Relaxed structures: F-43m ScPdSb(110) on F-43m GaN(110)

1 cell of ScPdSb(110) on 2 of GaN(110), with [1-10] along [001]; the film is strained by +0.5% and +0.5% in the plane and −0.3% along its normal. The learned potential PET-MAD placed the film on the substrate, for up to three pairs of terminations. DFT then relaxed up to 6 Å on each side of the interface, with the rest of the substrate held and the rest of the film rigid, and the same atoms of each slab alone.

The strained slab of F-43m ScPdSb(110) alone (10 Pd, 10 Sb and 10 Sc atoms), relaxed in r2SCAN+rVV10:
30
Lattice="0 4.4965 0 -6.359 0 0 0 0 33.6" pbc="T T F"
Sb -1.627 2.174 6.64
Sc -4.763 2.174 6.891
Pd -6.327 4.423 6.925
Pd -3.144 2.175 9.035
Sb -4.673 4.423 9.001
Sc -1.53 4.423 8.962
Sc -4.712 2.174 11.231
Sb -1.506 2.174 11.221
Pd -6.28 4.422 11.222
Pd -3.104 2.173 13.447
Sb -4.687 4.421 13.444
Sc -1.516 4.422 13.446
Sc -4.696 2.174 15.677
Sb -1.508 2.173 15.675
Pd -6.283 4.422 15.677
Pd -3.104 2.173 17.907
Sb -4.687 4.421 17.905
Sc -1.516 4.422 17.907
Sc -4.696 2.174 20.138
Sb -1.508 2.173 20.136
Pd -6.283 4.422 20.138
Pd -3.104 2.173 22.368
Sb -4.687 4.421 22.366
Sc -1.516 4.422 22.368
Sc -4.706 2.174 24.633
Sb -1.498 2.174 24.595
Pd -6.285 4.42 24.564
Pd -3.173 2.175 26.706
Sc -1.573 4.425 26.687
Sb -4.778 4.424 26.971
